Relaxed structures: amorphous Ta53Si26Y15W6

A learned potential made each cell by melting and quenching, and DFT then relaxed it at 0 K.

A cell of the glass, with its volume free (26 Si, 53 Ta, 6 W and 15 Y atoms), relaxed in r2SCAN:
100
Lattice="12.3597 0 0 0 12.3597 0 0 0 12.3597" pbc="T T T"
Y 4.32 1.535 0.117
Y 2.28 4.683 0.081
Si 1.349 1.4 0.192
Ta 10.552 8.888 0.243
Si 7.743 10.552 0.207
Ta 10.914 1.768 0.441
Ta 6.962 3.08 0.644
Ta 2 11.165 0.793
Y 5.036 9.561 1.021
Si 9.159 6.802 1.095
Ta 1.729 8.292 1.445
W 9.781 11.64 1.507
Si 8.711 1.613 1.713
Ta 0.262 3.429 1.757
Si 4.853 4.087 1.764
Ta 9.376 4.195 1.942
Ta 6.792 6.001 1.862
Ta 6.662 12.352 1.907
Ta 4.018 6.495 2.07
Ta 0.048 0.251 2.239
Ta 11.52 6.918 2.155
Si 4.053 11.943 2.24
Ta 11.972 9.791 2.271
Y 8.434 9.189 2.622
W 2.342 1.371 2.711
Si 1.528 5.734 2.745
W 4.952 1.889 3.028
Si 3.499 8.715 3.307
Ta 10.558 1.834 3.466
Ta 1.91 10.766 3.647
Si 8.47 0.001 3.703
Ta 7.486 2.646 3.712
Ta 3.125 3.853 3.779
Ta 11.621 4.837 3.934
Ta 5.79 7.885 4.054
W 5.221 10.678 4.061
Si 0.75 2.683 4.154
Ta 5.743 4.897 4.22
Ta 10.694 11.186 4.241
Ta 1.103 7.808 4.281
Y 8.589 6.436 4.462
Si 10.86 8.463 4.548
Si 9.481 3.767 4.881
W 3.709 0.171 4.98
Ta 3.578 6.531 5.025
Ta 0.437 0.333 5.193
Si 4.976 2.622 5.446
Ta 6.5 0.458 5.477
Y 7.743 9.976 5.661
Ta 1.424 4.924 5.766
Ta 3.323 9.439 5.755
Ta 9.3 1.08 5.916
Ta 11.545 2.828 6.137
Ta 0.361 9.723 6.147
Ta 2.282 2.134 6.284
Si 6.066 6.472 6.342
Y 7.33 3.868 6.747
Si 10.918 11.586 6.741
Y 11.104 6.086 6.843
Si 1.783 7.469 6.802
Ta 4.002 4.555 6.983
Si 2.34 11.754 7.063
Ta 10.087 9.155 7.293
Si 8.405 7.057 7.424
Ta 5.01 10.828 7.421
Ta 4.729 1.216 7.636
W 4.316 7.695 7.72
Si 7.358 1.296 7.87
Ta 0.034 1.043 8.094
Ta 0.604 3.679 8.145
Ta 9.821 2.597 8.44
Si 12.303 8.401 8.436
Ta 8.94 11.714 8.351
Ta 2.407 9.434 8.525
Ta 7.591 9.207 8.716
Ta 12.004 10.848 8.949
Si 8.639 4.854 9.106
Ta 6.559 6.524 9.267
Si 4.144 5.589 9.446
Y 1.295 6.19 9.403
Y 3.021 2.911 9.498
Si 11.046 4.704 9.62
Si 5.202 9.109 9.603
Y 6.377 3.181 9.888
Y 10.077 7.377 10.006
Si 10.524 0.704 10.115
Y 2.404 12.099 10.071
Y 6.105 11.728 10.229
Ta 12.306 2.676 10.605
Ta 9.489 10.451 10.604
Ta 0.638 9.386 11.048
Ta 9.381 3.158 11.194
Y 3.377 7.832 11.222
Ta 7.23 8.197 11.438
Ta 8.394 0.589 11.732
Ta 7.964 5.434 11.653
Ta 5.306 5.441 11.895
Ta 11.918 11.685 11.868
Si 0.294 7.039 12.053
Ta 11.081 5.059 12.295

A cell of the glass, with its volume free (26 Si, 53 Ta, 6 W and 15 Y atoms), relaxed in r2SCAN:
100
Lattice="12.3439 0 0 0 12.3439 0 0 0 12.3439" pbc="T T T"
Ta 11.755 1.684 0
Y 1.48 8.832 0.008
Ta 6.028 2.457 0.186
Ta 6.52 9.707 0.19
Y 10.339 9.085 0.325
Ta 10.559 4.569 0.545
Ta 7.799 7.148 0.456
Si 8.55 11.305 0.535
Ta 8.726 1.808 0.627
Y 4.27 7.278 0.634
Ta 3.878 4.068 0.929
Si 2.191 11.675 0.968
Si 6.213 5.078 1.144
Ta 0.596 3.891 1.737
W 10.591 12.292 1.768
Ta 6.558 0.014 1.889
Ta 3.987 1.141 2.037
W 8.403 4.289 2.144
Ta 0.033 6.823 2.133
Si 9.743 6.879 2.212
Si 2.386 5.674 2.262
Ta 0.821 0.961 2.444
Si 6.296 8.022 2.462
Ta 10.648 2.491 2.709
Y 4.228 10.31 2.807
Si 2.252 8.124 2.938
Y 8.486 9.626 2.906
Ta 6.157 3.112 2.97
Y 0.074 10.108 2.964
Ta 2.839 3.083 3.347
Ta 8.313 1.053 3.539
Ta 10.821 5.042 3.757
Y 4.741 6.045 3.788
W 7.96 6.306 3.881
Si 0.428 2.948 4.26
Si 2.781 0.113 4.391
Ta 5.338 1.195 4.648
Si 6.874 11.428 4.718
Ta 8.724 3.382 4.806
Ta 10.787 7.643 4.766
Y 1.385 5.62 5.024
Y 11.371 0.484 5.05
Si 4.499 3.664 5.081
Ta 2.196 9.823 5.237
Y 5.633 8.709 5.314
Ta 9.341 10.598 5.423
Si 8.388 8.187 5.677
Si 11.819 9.902 5.848
Si 6.674 6.159 6.134
Ta 11.219 3.705 6.204
Si 3.104 7.666 6.162
Ta 4.545 11.492 6.286
Ta 8.251 0.823 6.409
Ta 9.168 5.745 6.405
Ta 6.506 3.374 6.509
Y 2.835 2.297 6.777
Si 11.648 6.17 7.052
Ta 0.846 8.202 7.268
Ta 7.385 10.421 7.286
Si 8.9 3.338 7.443
Y 4.305 5.578 7.352
Y 1.15 11.501 7.547
Ta 10.096 8.342 7.69
Ta 10.34 11.169 7.894
W 5.996 0.925 8.01
W 7.278 7.855 8.024
Ta 3.747 9.509 8.013
Ta 1.02 4.635 8.419
Y 10.973 1.809 8.521
Si 3.586 12.34 8.508
Si 5.272 3.355 8.717
Ta 7.297 5.234 8.668
Si 8.239 12.306 8.915
Ta 10.212 4.882 9.131
Si 1.557 9.232 9.447
Ta 1.615 1.821 9.532
Ta 5.645 10.895 9.511
Ta 12.251 7.059 9.594
Ta 7.654 2.555 9.668
Y 3.165 6.944 9.721
Ta 11.445 9.814 9.974
Si 12.296 12.267 10.004
W 3.086 3.838 10.06
Ta 8.388 9.879 10.146
Ta 9.275 7.209 10.227
Ta 4.521 1.505 10.344
Ta 6.298 7.703 10.434
Ta 2.358 11.42 10.616
Ta 0.064 3.835 10.803
Si 9.953 2.863 10.91
Ta 5.447 4.873 10.902
Si 4.183 9.383 11.008
Ta 9.926 12.268 10.96
Ta 7.002 0.161 11.191
Ta 8.098 4.688 11.531
Ta 1.744 5.5 11.991
Si 11.743 6.706 11.992
Ta 2.281 1.916 12.335
Si 12.165 11.255 12.267
Ta 4.553 11.738 12.337

A cell of the glass, with its volume free (26 Si, 53 Ta, 6 W and 15 Y atoms), relaxed in r2SCAN:
100
Lattice="12.3609 0 0 0 12.3609 0 0 0 12.3609" pbc="T T T"
Y 11.623 10.956 0.095
Ta 4.487 2.316 0.204
W 0.542 5.488 0.163
Ta 4.854 11.34 0.484
Ta 12.216 2.038 0.747
Si 5.281 6.421 0.747
W 7.7 7.408 0.709
Si 2.219 3.612 0.91
Ta 2.452 0.533 0.951
Ta 7.207 0.834 1.186
Si 9.125 2.894 1.198
Si 9.922 8.588 1.341
Ta 9.757 5.743 1.415
Ta 8.2 10.498 1.359
Ta 2.175 9.658 1.5
Ta 2.74 6.696 1.807
Ta 12.287 7.805 2.04
Ta 4.558 4.316 2.102
Si 7.156 5.427 2.104
Ta 5.198 8.797 2.057
Ta 10.074 0.6 2.241
Ta 4.851 1.198 2.713
Ta 0.639 11.947 2.652
Si 6.05 11.203 2.815
Y 0.425 4.591 2.912
Ta 6.954 3.007 2.962
Ta 10.726 10.322 3.149
Ta 2.513 2.471 3.174
Ta 3.487 11.075 3.343
Si 12.205 1.894 3.479
Si 10.871 6.339 3.675
Y 9.867 3.596 3.819
Si 3.249 8.437 3.836
Y 8.523 8.059 3.881
Si 3.015 5.074 4.054
Ta 8.323 11.467 4.057
Y 5.639 6.199 4.348
Ta 0.903 9.98 4.515
Ta 1.201 6.918 4.705
Ta 5.635 9.314 4.723
Si 11.325 8.313 4.849
Ta 4.915 3.186 4.929
Ta 10.701 0.435 5.012
Si 8.163 1.523 5.056
Y 1.985 0.677 5.42
Si 7.554 3.938 5.412
Y 5.545 12.33 5.529
Ta 12.227 3.016 5.908
Ta 3.152 9.893 6.063
Si 7.793 9.945 6.078
Ta 10.467 10.364 6.214
Ta 2.518 3.743 6.254
Y 10.514 5.931 6.395
Si 6.764 7.652 6.654
Ta 9.613 2.762 6.865
Y 3.698 7.009 6.888
W 0.767 11.095 7.046
Si 0.914 5.514 7.125
Ta 8.417 12.261 7.157
Si 4.109 1.836 7.289
Ta 6.723 2.402 7.299
Si 4.901 4.408 7.409
Ta 11.347 0.706 7.608
Ta 5.572 9.92 7.597
Y 0.325 8.329 7.717
Ta 3.356 11.791 8
Y 7.75 5.106 8.23
Y 8.895 8.584 8.383
Ta 1.641 1.717 8.504
Ta 11.935 3.607 8.539
Ta 5.959 0.268 8.693
W 2.75 4.659 8.906
W 2.939 9.422 9.002
Si 10.394 6.169 9.204
Ta 8.704 1.755 9.285
Ta 10.087 11.346 9.457
Ta 0.668 11.111 9.571
Ta 4.801 3.039 9.719
Si 2.871 7.108 9.728
Ta 0.526 5.949 9.931
Y 5.806 7.222 9.876
W 11.399 1.34 10.222
Si 11.39 9.211 10.22
Ta 5.034 10.393 10.159
Ta 3.631 0.599 10.54
Ta 7.52 11.396 10.655
Ta 1.393 3.29 10.829
Si 8.472 6.493 10.766
Si 6.424 1.354 11.069
Si 1.142 0.701 11.17
Y 10.411 4.039 11.175
Ta 8.931 9.194 11.302
Si 2.573 10.641 11.448
Ta 3.377 5.345 11.577
Ta 1.213 8.173 11.596
Ta 9.353 0.938 11.85
Ta 10.902 7.208 11.761
Y 7 4.17 11.892
Ta 3.937 8.376 11.929
Si 6.416 9.338 12.066

A cell of the glass, with its volume free (26 Si, 53 Ta, 6 W and 15 Y atoms), relaxed in r2SCAN:
100
Lattice="12.3752 0 0 0 12.3752 0 0 0 12.3752" pbc="T T T"
Ta 5.008 7.963 0.355
Y 3.963 3.089 0.508
Si 10.31 3.053 0.469
Ta 9.596 5.974 0.614
Y 3.891 11.799 0.659
Si 1.26 4.497 0.832
Ta 6.593 5.564 0.791
Y 0.385 1.597 0.865
Si 7.696 7.865 0.884
Ta 12.281 9.567 1.185
W 8.347 3.715 1.864
Si 8.557 11.761 1.877
Ta 6.902 1.378 2.006
Si 11.273 7.324 2.149
Si 4.401 5.889 2.194
Ta 11.536 4.594 2.308
Ta 9.321 9.259 2.254
Si 3.87 9.358 2.331
Ta 9.908 1.537 2.678
Y 1.798 7.369 2.678
Si 2.545 1.107 2.885
Si 10.905 11.416 2.882
Si 4.681 2.022 3.091
Ta 6.087 4.213 3.302
Ta 9.017 6.468 3.346
Y 2.346 3.941 3.529
Y 6.272 7.986 3.536
Y 1.515 10.93 3.529
Si 12.178 2.399 3.72
Y 4.947 11.63 3.731
Ta 11.266 9.039 4.117
Ta 9.786 3.857 4.388
Ta 11.772 6.348 4.593
Ta 7.85 2.141 4.785
Y 8.634 11.217 4.885
Ta 3.74 8.618 5.097
Ta 4.486 5.788 5.154
W 8.774 8.155 5.35
Si 1.908 6.366 5.358
Ta 10.872 1.101 5.532
Ta 4.928 2.922 5.509
Ta 1.785 1.328 5.577
Ta 7.307 5.113 5.681
Si 6.24 0.54 5.819
Si 11.674 10.967 5.76
Ta 12.116 3.882 5.861
Si 3.114 10.966 5.904
Ta 1.161 8.964 6.044
Ta 9.958 5.832 6.494
Ta 5.829 10.424 6.53
Ta 5.841 7.642 6.947
Ta 10.647 8.897 7.062
Ta 9.462 2.899 7.167
Y 2.395 3.976 7.246
Ta 4.205 0.409 7.406
Ta 0.178 6.658 7.352
Ta 1.112 11.658 7.433
Ta 3.093 7 7.549
Ta 8.11 0.434 7.572
Ta 6.389 2.583 7.622
Si 8.345 7.395 7.681
W 12.243 1.979 7.774
Ta 5.193 5.089 7.887
Ta 8.144 10.02 8.097
Ta 3.452 9.638 8.153
Ta 10.642 11.875 8.164
Ta 7.987 4.932 8.45
Si 2.18 1.425 8.456
Ta 11.515 4.383 8.642
Si 5.899 9.261 8.956
Ta 5.864 11.873 9.437
Y 0.432 9.392 9.586
Y 10.513 6.949 9.693
Ta 4.39 2.104 9.811
Ta 1.328 6.232 9.819
Ta 7.511 2.166 9.903
Si 3.415 4.658 9.922
Ta 2.859 11.633 9.877
W 0.348 0.42 10.013
Ta 4.367 7.254 10.003
Si 9.854 9.774 9.983
Si 8.685 12.147 10.02
Ta 10.554 2.027 10.23
Ta 1.224 3.114 10.238
Y 7.502 7.381 10.434
Ta 5.892 4.715 10.542
Si 4.614 9.884 10.847
Ta 8.765 4.314 11.063
Si 2.468 1.213 11.41
Ta 11.709 4.614 11.47
Si 6.014 0.887 11.793
Si 1.134 11.193 11.88
Ta 2.472 8.87 12.011
Y 7.304 10.509 12.04
Y 10.662 11.583 12.099
Ta 2.997 6.019 12.187
W 10.24 8.543 12.213
W 8.63 1.31 12.258
Si 6.804 3.111 12.346
Ta 0.268 7.061 12.303

A cell of the glass, with its volume free (26 Si, 53 Ta, 6 W and 15 Y atoms), relaxed in r2SCAN:
100
Lattice="12.4103 0 0 0 12.4103 0 0 0 12.4103" pbc="T T T"
Si 11.223 12.206 0.075
Y 6.099 7.152 0.212
Ta 12.389 4.286 0.301
Y 8.968 4.653 0.264
W 9.76 10.049 0.428
Si 3.257 7.374 0.6
Ta 4.625 2.251 1.009
Si 6.326 4.061 0.964
Si 3.621 12.296 0.974
Ta 8.962 0.541 1.296
Ta 2.824 4.797 1.405
Si 12.185 9.554 1.36
Ta 1.051 11.816 1.432
W 6.107 12.32 1.517
Ta 1.969 1.975 1.639
Ta 8.8 7.471 1.561
Ta 11.488 1.862 1.713
Y 3.769 9.85 2.345
Y 0.822 6.947 2.394
Ta 7.881 10.09 2.418
Ta 7.247 5.571 2.729
Ta 10.668 11.48 2.736
Ta 7.29 2.354 2.791
Si 0.558 3.907 2.755
Si 6.513 8.025 3.021
Ta 4.219 6.913 3.073
Ta 10.596 8.595 3.087
Ta 4.948 4.258 3.284
Y 10.143 4.503 3.297
Ta 4.691 1.182 3.597
Si 2.298 0.07 3.685
Si 5.692 11.249 3.725
Si 9.882 1.578 3.763
Ta 0.586 10.318 3.802
W 8.067 12.16 4.118
Ta 2.639 3.116 4.187
Ta 0.253 1.569 4.433
Si 2.428 8.49 4.369
Ta 8.534 7.353 4.661
Si 7.221 4.05 4.781
Ta 0.374 4.868 5.135
Ta 5.939 6.444 5.185
Ta 9.481 9.829 5.203
Ta 2.948 5.901 5.277
Ta 6.423 9.488 5.313
Ta 3.558 10.89 5.525
Ta 10.726 12.232 5.529
Si 10.451 5.848 5.697
Ta 6.07 0.182 5.912
Ta 8.262 1.841 5.858
Y 0.047 8.016 5.961
Si 0.945 11.568 6.049
W 2.709 1.051 6.118
Ta 10.861 2.971 6.203
Y 4.981 3.2 6.598
Ta 3.831 8.34 6.58
Ta 1.628 3.454 6.948
Ta 8.142 11.249 7.118
Y 8.233 4.908 7.271
Si 9.718 7.67 7.298
Si 4.638 6.061 7.385
Ta 0.221 1.117 7.508
Ta 6.837 7.833 7.469
W 1.688 6.292 7.725
Si 4.436 0.224 7.795
Si 9.974 0.714 7.833
Ta 11.549 5.322 7.936
Ta 5.45 10.248 8.049
Y 11.243 10.504 8.064
Si 1.594 8.789 8.498
Ta 2.305 11.391 8.532
Y 7.252 1.391 8.781
Ta 2.812 1.865 8.92
Ta 10.158 3.034 8.98
Ta 3.321 4.635 9.108
Ta 11.696 7.64 9.243
Ta 3.84 7.587 9.334
Ta 6.024 5.741 9.537
Ta 0.414 3.37 9.751
Ta 7.713 10.26 9.858
W 12.197 0.54 10.004
Si 6.142 8.353 10.005
Si 7.911 3.905 10.073
Y 8.732 6.95 10.066
Si 10.087 9.35 10.428
Ta 9.588 12.117 10.472
Si 11.12 5.253 10.607
Y 5.139 0.239 10.736
Ta 5.444 3.453 10.873
Y 0.406 10.056 11.039
Y 1.335 6.42 11.053
Ta 2.181 0.274 11.174
Si 4.013 5.613 11.369
Y 4.136 9.93 11.405
Ta 2.63 3.314 11.495
Ta 10.343 2.268 11.557
Si 0.448 1.89 11.993
Ta 7.332 1.864 12.136
Si 7.494 11.269 12.196
Ta 11.005 7.516 12.279

A cell of the glass, with its volume free (26 Si, 53 Ta, 6 W and 15 Y atoms), relaxed in r2SCAN:
100
Lattice="12.3659 0 0 0 12.3659 0 0 0 12.3659" pbc="T T T"
Ta 3.116 6.331 0.001
Y 10.459 2.281 0.234
Ta 1.935 10.728 0.18
Si 6.502 2.216 0.316
Ta 0.783 7.761 0.316
Ta 7.867 4.326 0.737
Y 4.741 9.45 0.696
Y 11.096 10.338 0.966
Ta 6.331 6.693 1.083
Ta 0.945 0.509 1.317
Y 9.672 6.834 1.377
Si 9.037 12.321 1.519
Si 0.025 5.836 1.974
Ta 5.702 0.076 2.089
Y 1.268 3.383 2.057
Y 4.804 3.891 2.077
Si 2.034 9.108 2.147
Ta 7.598 10.16 2.169
Si 3.301 1.433 2.467
Ta 2.621 6.657 2.673
Ta 3.316 11.262 2.827
Ta 11.173 1.159 2.984
Y 7.817 2.122 3.216
W 7.642 5.243 3.23
Ta 12.21 8.056 3.248
Si 9.848 9.079 3.202
Si 7.459 7.712 3.268
Si 5.269 6.357 3.447
Ta 0.519 10.974 3.404
Ta 10.324 4.22 3.459
Ta 9.543 11.572 4.013
Ta 5.117 8.935 4.16
Ta 1.71 0.875 4.431
Ta 0.649 5.59 4.474
Ta 4.711 1.401 4.62
Ta 9.806 6.777 4.583
Ta 6.465 11.602 4.63
Si 0.003 3.001 4.66
Ta 2.056 8.856 4.742
Ta 5.705 4.209 5.044
Ta 8.118 9.341 5.065
Ta 3.336 6.32 5.155
Si 11.753 12.335 5.273
Ta 10.025 1.989 5.467
Ta 11.052 9.655 5.536
Ta 2.506 3.481 5.617
Ta 3.88 11.066 5.568
Ta 6.558 6.884 5.726
Ta 8.377 4.464 5.827
Si 7.134 2.139 6.142
Ta 11.031 4.675 6.417
Ta 0.22 7.563 6.451
Ta 8.3 12.151 6.541
Ta 1.137 10.891 6.614
Si 2.919 0.791 6.808
Si 4.677 2.695 6.829
Ta 6.305 9.716 6.989
Ta 9.167 7.521 7.076
Ta 3.769 8.224 7.131
Ta 4.283 5.197 7.254
W 1.356 5.219 7.425
Y 0.318 2.088 7.468
Si 9.151 10.003 7.543
Ta 10.8 12.046 7.56
Ta 9.23 2.527 7.955
Y 5.625 0.392 8.097
W 3.49 10.61 8.205
Si 11.232 6.471 8.31
Ta 6.464 3.899 8.422
Si 1.56 9.06 8.417
Ta 11.413 9.286 8.422
Ta 6.11 6.873 8.684
Ta 8.857 5.387 8.811
Si 7.563 11.086 8.956
Y 3.301 2.589 9.168
Ta 11.265 4.135 9.514
Ta 8.169 8.565 9.528
Ta 5.559 9.539 9.618
Si 1.379 4.364 9.731
Ta 3.484 5.815 9.679
Y 1.109 11.987 9.735
Si 10.96 1.551 9.751
Ta 0.904 6.94 9.819
Si 5.91 2.084 10.348
Y 10.017 11.289 10.361
Ta 8.287 3.126 10.523
Ta 2.997 8.651 10.521
Si 3.903 11.165 10.715
Y 10.507 7.581 10.835
Si 0.289 9.476 10.824
W 7.609 6.182 11.089
Si 5.227 7.273 11.138
W 0.693 2.45 11.18
Ta 5.396 4.488 11.357
Si 9.902 4.936 11.512
Si 2.784 3.902 11.742
Y 7.023 11.834 11.655
W 0.311 5.052 11.958
Y 3.72 1.196 12.135
Si 7.708 8.782 12.146
